Relaxed structures from a DFT study of MoCl4 adsorbed on Mo(110) precovered with 14.3 Zn per nm²

They can include metastable forms and reference structures, such as a clean host or a free molecule. Learned potentials proposed many of the starting structures, and made any amorphous part.

A slab (Cl4Mo65Zn16, net moment 2.5 μB), relaxed in rev-vdW-DF2 with the first 32 atoms held:
85
Lattice="10.9074 0 0 -3.6358 10.2836 0 0 0 25" pbc="T T F"
Mo 0 0 6
Mo 2.727 0 6
Mo 5.454 0 6
Mo 8.181 0 6
Mo -0.909 2.571 6
Mo 1.818 2.571 6
Mo 4.545 2.571 6
Mo 7.272 2.571 6
Mo -1.818 5.142 6
Mo 0.909 5.142 6
Mo 3.636 5.142 6
Mo 6.363 5.142 6
Mo -2.727 7.713 6
Mo 0 7.713 6
Mo 2.727 7.713 6
Mo 5.454 7.713 6
Mo 0.909 1.285 8.226
Mo 3.636 1.285 8.226
Mo 6.363 1.285 8.226
Mo 9.089 1.285 8.226
Mo 0 3.856 8.226
Mo 2.727 3.856 8.226
Mo 5.454 3.856 8.226
Mo 8.181 3.856 8.226
Mo -0.909 6.427 8.226
Mo 1.818 6.427 8.226
Mo 4.545 6.427 8.226
Mo 7.272 6.427 8.226
Mo -1.818 8.998 8.226
Mo 0.909 8.998 8.226
Mo 3.636 8.998 8.226
Mo 6.363 8.998 8.226
Mo -1.814 5.148 10.438
Mo -0.001 7.711 10.444
Mo 5.455 0.003 10.475
Mo 8.175 0.003 10.468
Mo 10.906 0.002 10.456
Mo 1.826 2.565 10.46
Mo 4.55 2.567 10.468
Mo 7.271 2.57 10.465
Mo 9.995 2.574 10.451
Mo 0.914 5.138 10.452
Mo 3.638 5.141 10.456
Mo 6.367 5.139 10.451
Mo 2.722 7.715 10.454
Mo 5.446 7.718 10.46
Mo 8.175 7.716 10.452
Mo -0.905 10.28 10.454
Mo 0.908 1.285 12.621
Mo 0.008 3.866 12.616
Mo -0.915 6.42 12.603
Mo 1.809 6.418 12.62
Mo 4.544 6.426 12.621
Mo 7.278 6.438 12.616
Mo -1.824 8.987 12.62
Mo 3.646 1.29 12.706
Mo 6.361 1.283 12.674
Mo 9.089 1.29 12.667
Mo 2.73 3.855 12.668
Mo 5.458 3.857 12.668
Mo 8.18 3.856 12.665
Mo 0.906 8.994 12.673
Mo 3.637 9.009 12.706
Mo 6.36 9.001 12.667
Zn 0.04 0.026 14.811
Zn 1.78 2.545 14.81
Zn -0.885 2.628 14.802
Zn 0.941 5.111 14.833
Zn -1.78 5.195 14.82
Zn 3.648 5.187 14.811
Zn 6.408 5.183 14.802
Zn -0.057 7.632 14.798
Zn 2.695 7.644 14.802
Zn 5.442 7.668 14.81
Zn 8.142 7.732 14.833
Zn -0.963 10.231 14.802
Zn 8.194 0.034 14.895
Zn 4.572 2.595 14.895
Zn 7.324 2.645 14.86
Zn 1.794 10.25 14.852
Mo 6.561 1.567 17.105
Cl 1.517 9.859 17.22
Cl 8.47 0.051 17.283
Cl 4.495 2.861 17.283
Cl 7.756 3.259 18.117

A slab (Cl4Mo65Zn16, net moment 2.8 μB), relaxed in rev-vdW-DF2 with the first 32 atoms held:
85
Lattice="10.9074 0 0 -3.6358 10.2836 0 0 0 25" pbc="T T F"
Mo 0 0 6
Mo 2.727 0 6
Mo 5.454 0 6
Mo 8.181 0 6
Mo -0.909 2.571 6
Mo 1.818 2.571 6
Mo 4.545 2.571 6
Mo 7.272 2.571 6
Mo -1.818 5.142 6
Mo 0.909 5.142 6
Mo 3.636 5.142 6
Mo 6.363 5.142 6
Mo -2.727 7.713 6
Mo 0 7.713 6
Mo 2.727 7.713 6
Mo 5.454 7.713 6
Mo 0.909 1.285 8.226
Mo 3.636 1.285 8.226
Mo 6.363 1.285 8.226
Mo 9.089 1.285 8.226
Mo 0 3.856 8.226
Mo 2.727 3.856 8.226
Mo 5.454 3.856 8.226
Mo 8.181 3.856 8.226
Mo -0.909 6.427 8.226
Mo 1.818 6.427 8.226
Mo 4.545 6.427 8.226
Mo 7.272 6.427 8.226
Mo -1.818 8.998 8.226
Mo 0.909 8.998 8.226
Mo 3.636 8.998 8.226
Mo 6.363 8.998 8.226
Mo -0.909 2.571 10.445
Mo 1.823 2.565 10.447
Mo 7.266 2.577 10.448
Mo 9.082 5.145 10.448
Mo -3.628 10.281 10.447
Mo 8.182 0.002 10.451
Mo 4.545 2.571 10.468
Mo 0.907 5.14 10.451
Mo 3.632 5.144 10.462
Mo 6.358 5.145 10.459
Mo -2.727 7.713 10.469
Mo 0.004 7.71 10.462
Mo 2.727 7.713 10.461
Mo 5.45 7.716 10.462
Mo -0.904 10.28 10.459
Mo 1.822 10.281 10.462
Mo 0.909 1.285 12.597
Mo 9.105 1.307 12.608
Mo -0.015 3.835 12.608
Mo 8.18 3.857 12.596
Mo 3.638 1.28 12.653
Mo 6.363 1.281 12.679
Mo 2.726 3.861 12.678
Mo 5.452 3.862 12.653
Mo -0.904 6.428 12.678
Mo 1.801 6.403 12.656
Mo 4.545 6.427 12.683
Mo 7.266 6.427 12.653
Mo -1.812 8.998 12.653
Mo 0.909 8.998 12.683
Mo 3.653 9.023 12.656
Mo 6.358 8.997 12.678
Zn 2.727 7.713 14.717
Zn 0.06 0.041 14.814
Zn 2.718 0.007 14.822
Zn 8.256 0.111 14.777
Zn 1.8 2.502 14.814
Zn -0.91 2.572 14.834
Zn 4.544 2.571 14.798
Zn 7.288 2.643 14.815
Zn 0.828 5.034 14.777
Zn 6.368 5.138 14.821
Zn 9.026 5.103 14.814
Zn -2.728 7.714 14.798
Zn 3.595 5.153 14.901
Zn 0.022 7.684 14.9
Zn 5.43 7.746 14.9
Zn 1.853 10.272 14.902
Cl 3.18 5.313 17.303
Cl 0.32 7.321 17.297
Mo 2.73 7.712 17.26
Cl 5.14 8.1 17.301
Cl 2.284 10.112 17.3

A slab (Cl4Mo65Zn16, net moment 3 μB), relaxed in rev-vdW-DF2 with the first 32 atoms held:
85
Lattice="10.9074 0 0 -3.6358 10.2836 0 0 0 25" pbc="T T F"
Mo 0 0 6
Mo 2.727 0 6
Mo 5.454 0 6
Mo 8.181 0 6
Mo -0.909 2.571 6
Mo 1.818 2.571 6
Mo 4.545 2.571 6
Mo 7.272 2.571 6
Mo -1.818 5.142 6
Mo 0.909 5.142 6
Mo 3.636 5.142 6
Mo 6.363 5.142 6
Mo -2.727 7.713 6
Mo 0 7.713 6
Mo 2.727 7.713 6
Mo 5.454 7.713 6
Mo 0.909 1.285 8.226
Mo 3.636 1.285 8.226
Mo 6.363 1.285 8.226
Mo 9.089 1.285 8.226
Mo 0 3.856 8.226
Mo 2.727 3.856 8.226
Mo 5.454 3.856 8.226
Mo 8.181 3.856 8.226
Mo -0.909 6.427 8.226
Mo 1.818 6.427 8.226
Mo 4.545 6.427 8.226
Mo 7.272 6.427 8.226
Mo -1.818 8.998 8.226
Mo 0.909 8.998 8.226
Mo 3.636 8.998 8.226
Mo 6.363 8.998 8.226
Mo 0.003 0.004 10.44
Mo 1.815 2.567 10.44
Mo 9.992 2.576 10.449
Mo -0.902 10.279 10.449
Mo 4.541 2.573 10.453
Mo 7.265 2.576 10.458
Mo 0.912 5.139 10.453
Mo 3.639 5.146 10.474
Mo 6.358 5.145 10.467
Mo 9.083 5.147 10.458
Mo 0.007 7.708 10.458
Mo 2.732 7.709 10.467
Mo 5.451 7.709 10.474
Mo 8.178 7.715 10.453
Mo 1.825 10.279 10.458
Mo 4.548 10.282 10.453
Mo 0.909 1.285 12.591
Mo 3.63 1.272 12.616
Mo 6.363 1.285 12.623
Mo 9.096 1.298 12.616
Mo -0.01 3.846 12.616
Mo -0.909 6.427 12.622
Mo -1.808 9.008 12.616
Mo 2.723 3.851 12.67
Mo 5.45 3.86 12.694
Mo 8.176 3.859 12.661
Mo 1.823 6.425 12.694
Mo 4.545 6.427 12.667
Mo 7.267 6.429 12.694
Mo 0.914 8.995 12.661
Mo 3.64 8.994 12.694
Mo 6.367 9.003 12.67
Zn 5.468 0.029 14.812
Zn 0.052 0.082 14.797
Zn 8.205 0.085 14.801
Zn 1.757 2.494 14.797
Zn 4.512 2.492 14.8
Zn 7.249 2.549 14.812
Zn 9.948 2.607 14.836
Zn 0.838 5.091 14.801
Zn 3.584 5.078 14.845
Zn -1.804 5.17 14.812
Zn -0.023 7.69 14.812
Zn -2.665 7.769 14.8
Zn 5.496 7.784 14.845
Zn -0.867 10.254 14.835
Zn 6.339 5.16 14.904
Zn 2.741 7.702 14.904
Mo 4.544 6.431 17.038
Cl 3.165 4.478 17.336
Cl 6.518 5.035 17.319
Cl 2.571 7.824 17.32
Cl 5.923 8.383 17.34

A slab (Cl4Mo65Zn16, net moment 3 μB), relaxed in rev-vdW-DF2 with the first 32 atoms held:
85
Lattice="10.9074 0 0 -3.6358 10.2836 0 0 0 25" pbc="T T F"
Mo 0 0 6
Mo 2.727 0 6
Mo 5.454 0 6
Mo 8.181 0 6
Mo -0.909 2.571 6
Mo 1.818 2.571 6
Mo 4.545 2.571 6
Mo 7.272 2.571 6
Mo -1.818 5.142 6
Mo 0.909 5.142 6
Mo 3.636 5.142 6
Mo 6.363 5.142 6
Mo -2.727 7.713 6
Mo 0 7.713 6
Mo 2.727 7.713 6
Mo 5.454 7.713 6
Mo 0.909 1.285 8.226
Mo 3.636 1.285 8.226
Mo 6.363 1.285 8.226
Mo 9.089 1.285 8.226
Mo 0 3.856 8.226
Mo 2.727 3.856 8.226
Mo 5.454 3.856 8.226
Mo 8.181 3.856 8.226
Mo -0.909 6.427 8.226
Mo 1.818 6.427 8.226
Mo 4.545 6.427 8.226
Mo 7.272 6.427 8.226
Mo -1.818 8.998 8.226
Mo 0.909 8.998 8.226
Mo 3.636 8.998 8.226
Mo 6.363 8.998 8.226
Mo -0.902 2.566 10.449
Mo 7.275 2.575 10.44
Mo 6.356 5.147 10.449
Mo 9.087 5.138 10.44
Mo 8.178 0.003 10.453
Mo 1.825 2.566 10.458
Mo 4.548 2.569 10.453
Mo 0.905 5.143 10.453
Mo 3.629 5.146 10.458
Mo -2.724 7.71 10.453
Mo 0.003 7.716 10.474
Mo 2.722 7.716 10.467
Mo 5.447 7.718 10.458
Mo -3.629 10.279 10.458
Mo -0.904 10.28 10.467
Mo 1.815 10.28 10.474
Mo 9.1 1.296 12.617
Mo -0.006 3.843 12.617
Mo 2.727 3.856 12.622
Mo 5.46 3.869 12.617
Mo 8.181 3.856 12.591
Mo 7.262 6.417 12.617
Mo 6.363 8.998 12.622
Mo 0.914 1.282 12.66
Mo 3.64 1.282 12.693
Mo 6.367 1.291 12.669
Mo -0.913 6.422 12.669
Mo 1.814 6.431 12.693
Mo 4.54 6.431 12.66
Mo -1.813 8.996 12.693
Mo 0.909 8.998 12.669
Mo 3.631 9.001 12.693
Zn 5.502 0.07 14.845
Zn 8.246 0.053 14.8
Zn -0.862 2.538 14.835
Zn 1.834 2.597 14.811
Zn 4.571 2.652 14.8
Zn 7.326 2.651 14.796
Zn 0.88 5.063 14.8
Zn 3.617 5.117 14.812
Zn 9.032 5.064 14.796
Zn 6.314 5.176 14.835
Zn -0.05 7.644 14.845
Zn 5.471 7.738 14.812
Zn 8.113 7.661 14.8
Zn 7.253 10.259 14.812
Zn 2.703 7.729 14.902
Zn -0.888 10.269 14.902
Mo 0.907 8.997 17.037
Cl 2.57 0.11 17.318
Cl 5.923 0.665 17.337
Cl -0.473 7.046 17.338
Cl 2.881 7.602 17.318

A slab (Cl4Mo65Zn16, net moment 3 μB), relaxed in rev-vdW-DF2 with the first 32 atoms held:
85
Lattice="10.9074 0 0 -3.6358 10.2836 0 0 0 25" pbc="T T F"
Mo 0 0 6
Mo 2.727 0 6
Mo 5.454 0 6
Mo 8.181 0 6
Mo -0.909 2.571 6
Mo 1.818 2.571 6
Mo 4.545 2.571 6
Mo 7.272 2.571 6
Mo -1.818 5.142 6
Mo 0.909 5.142 6
Mo 3.636 5.142 6
Mo 6.363 5.142 6
Mo -2.727 7.713 6
Mo 0 7.713 6
Mo 2.727 7.713 6
Mo 5.454 7.713 6
Mo 0.909 1.285 8.226
Mo 3.636 1.285 8.226
Mo 6.363 1.285 8.226
Mo 9.089 1.285 8.226
Mo 0 3.856 8.226
Mo 2.727 3.856 8.226
Mo 5.454 3.856 8.226
Mo 8.181 3.856 8.226
Mo -0.909 6.427 8.226
Mo 1.818 6.427 8.226
Mo 4.545 6.427 8.226
Mo 7.272 6.427 8.226
Mo -1.818 8.998 8.226
Mo 0.909 8.998 8.226
Mo 3.636 8.998 8.226
Mo 6.363 8.998 8.226
Mo -0.906 2.575 10.44
Mo 1.825 2.566 10.449
Mo 0.906 5.138 10.44
Mo 9.082 5.147 10.449
Mo 10.905 0.003 10.453
Mo 4.552 2.566 10.458
Mo 7.275 2.569 10.453
Mo 3.632 5.144 10.453
Mo 6.356 5.146 10.458
Mo 0.003 7.71 10.453
Mo 2.729 7.716 10.474
Mo 5.449 7.716 10.467
Mo 8.174 7.718 10.458
Mo -0.902 10.279 10.458
Mo 1.823 10.28 10.467
Mo 4.542 10.28 10.474
Mo 0.919 1.296 12.616
Mo 2.721 3.843 12.616
Mo 0 3.856 12.591
Mo 5.454 3.856 12.622
Mo 8.187 3.869 12.616
Mo -0.919 6.417 12.617
Mo -1.818 8.998 12.623
Mo 3.64 1.282 12.661
Mo 6.367 1.281 12.694
Mo 9.093 1.291 12.67
Mo 1.814 6.422 12.67
Mo 4.541 6.431 12.694
Mo 7.267 6.431 12.661
Mo 0.914 8.996 12.693
Mo 3.636 8.998 12.667
Mo 6.358 9.001 12.694
Zn 0.068 0.054 14.8
Zn 8.229 0.067 14.845
Zn 1.864 2.538 14.836
Zn 4.562 2.596 14.812
Zn -0.853 2.65 14.797
Zn 7.3 2.652 14.8
Zn 0.853 5.062 14.797
Zn 3.607 5.061 14.8
Zn 6.345 5.116 14.812
Zn 9.044 5.174 14.836
Zn 2.68 7.645 14.844
Zn -2.708 7.738 14.812
Zn -0.066 7.659 14.8
Zn -0.927 10.258 14.812
Zn 5.434 7.726 14.903
Zn 1.838 10.269 14.904
Mo 3.636 8.992 17.038
Cl 5.3 0.104 17.319
Cl 8.652 0.661 17.335
Cl 2.257 7.041 17.34
Cl 5.61 7.599 17.32
